Relaxed crystal structures

SrCa5O6 (C2/m), relaxed in LDA:
{"group": "C2/m", "cell": {"a": 5.846, "b": 10.126, "c": 5.841, "beta": 109.5}, "sites": [["Sr", "2a", 0, 0, 0], ["Ca", "2d", 0, 0.5, 0.5], ["Ca", "4g", 0, 0.3334, 0], ["Ca", "4h", 0, 0.168, 0.5], ["O", "4i", 0.2584, 0, 0.7435], ["O", "8j", 0.2432, 0.328, 0.746]]}

SrCa5O6 (P-3m1), relaxed in r2SCAN:
{"group": "P-3m1", "cell": {"a": 3.43, "c": 16.835}, "sites": [["Sr", "1a", 0, 0, 0], ["Ca", "2d", "1/3", "2/3", 0.1736], ["Ca", "2d", "1/3", "2/3", 0.6632], ["Ca", "1b", 0, 0, 0.5], ["O", "2d", "1/3", "2/3", 0.9079], ["O", "2c", 0, 0, 0.2552], ["O", "2d", "1/3", "2/3", 0.4184]]}
